Relaxed structures from a DFT study of Al on Zr's site paired with one Zr vacancy in Al3Zr (Pm-3m)

They can include metastable forms and reference structures, such as a clean host or a free molecule. Learned potentials proposed many of the starting structures, and made any amorphous part.

A periodic cell (Al82Zr25), relaxed in r2SCAN:
107
Lattice="12.259 0 0 0 12.259 0 0 0 12.259" pbc="T T T"
Al 2.006 2.015 0.007
Al 6.127 2.06 0.01
Al 2.051 6.12 0.017
Al 6.13 6.141 0.004
Al 10.208 6.135 0.008
Zr 4.074 8.171 0.018
Zr 8.189 8.172 0.012
Al 6.133 10.191 0.004
Al 1.998 10.27 0.02
Al 10.275 10.262 0.01
Al 0.022 12.251 0.044
Al 10.239 0.001 1.936
Al 12.206 2.044 1.909
Al 6.148 0.015 2.04
Al 8.234 2.038 2.048
Al 6.144 4.075 2.032
Al 10.238 4.098 1.977
Al 6.135 8.172 2.047
Al 4.079 10.239 2.039
Al 8.2 10.235 2.041
Al 0 10.29 2.05
Al 1.988 12.256 2.017
Al 4.034 2.037 2.057
Al 1.959 4.072 2.067
Al 0.007 6.049 2.097
Al 4.067 6.116 2.052
Al 8.201 6.12 2.054
Al 2.014 8.174 2.064
Al 10.263 8.168 2.06
Al 11.818 0.343 4.027
Zr 1.798 2.002 4.038
Zr 8.197 0 4.087
Al 6.183 2.045 4.085
Al 11.842 3.716 4.058
Zr 4.16 4.109 4.08
Zr 8.207 4.074 4.08
Al 1.972 6.015 4.084
Al 6.147 6.131 4.082
Al 10.283 6.066 4.087
Zr 0.023 8.177 4.092
Zr 4.088 8.183 4.082
Zr 8.187 8.178 4.082
Al 6.149 10.216 4.087
Al 10.28 10.275 4.086
Al 1.953 10.362 4.078
Zr 4.176 12.225 4.088
Al 1.96 0.024 6.088
Al 6.149 0.012 6.141
Al 4.006 2.04 6.092
Al 8.245 2.04 6.108
Al 1.944 4.044 6.072
Al 6.142 4.062 6.14
Al 0.007 6.048 6.083
Al 4.055 6.111 6.117
Al 8.215 6.117 6.117
Al 2.023 8.179 6.1
Al 6.134 8.182 6.125
Al 10.253 8.175 6.104
Al 4.067 10.232 6.122
Al 8.208 10.226 6.12
Al 0.004 10.296 6.082
Al 12.229 2.029 6.181
Al 10.251 4.083 6.169
Al 10.246 12.257 6.161
Al 2.033 6.115 8.148
Zr 8.174 -0.001 8.183
Al 2.015 2.028 8.165
Al 6.127 2.041 8.155
Al 10.244 2.027 8.217
Zr 4.083 4.077 8.182
Zr 8.174 4.077 8.186
Al 6.131 6.137 8.167
Al 10.229 6.129 8.153
Zr 0.009 8.177 8.171
Zr 4.061 8.181 8.154
Zr 8.201 8.181 8.161
Al 2.023 10.242 8.163
Al 6.132 10.209 8.162
Al 10.238 10.226 8.164
Zr 12.252 12.231 8.223
Zr 4.092 12.257 8.179
Zr 12.254 4.101 8.266
Al 6.126 0 10.195
Al 4.086 2.036 10.218
Al 8.159 2.036 10.221
Al 2.063 4.08 10.22
Al 6.12 4.081 10.205
Al 10.194 4.096 10.218
Al 4.078 6.139 10.208
Al 8.178 6.145 10.207
Al 0.003 6.163 10.196
Al 2.036 8.184 10.223
Al 6.13 8.177 10.21
Al 10.233 8.187 10.224
Al 4.071 10.216 10.221
Al 8.191 10.216 10.225
Al 2.005 0.002 10.283
Al 0.012 1.978 10.288
Al 0.006 10.27 10.293
Al 10.273 12.248 10.299
Zr 4.147 -0.001 12.239
Zr 8.117 0.003 12.242
Al 10.253 2.014 12.217
Zr 4.102 4.096 12.24
Zr 8.155 4.097 12.238
Zr 12.252 4.16 12.155
Zr 0.01 8.13 12.257
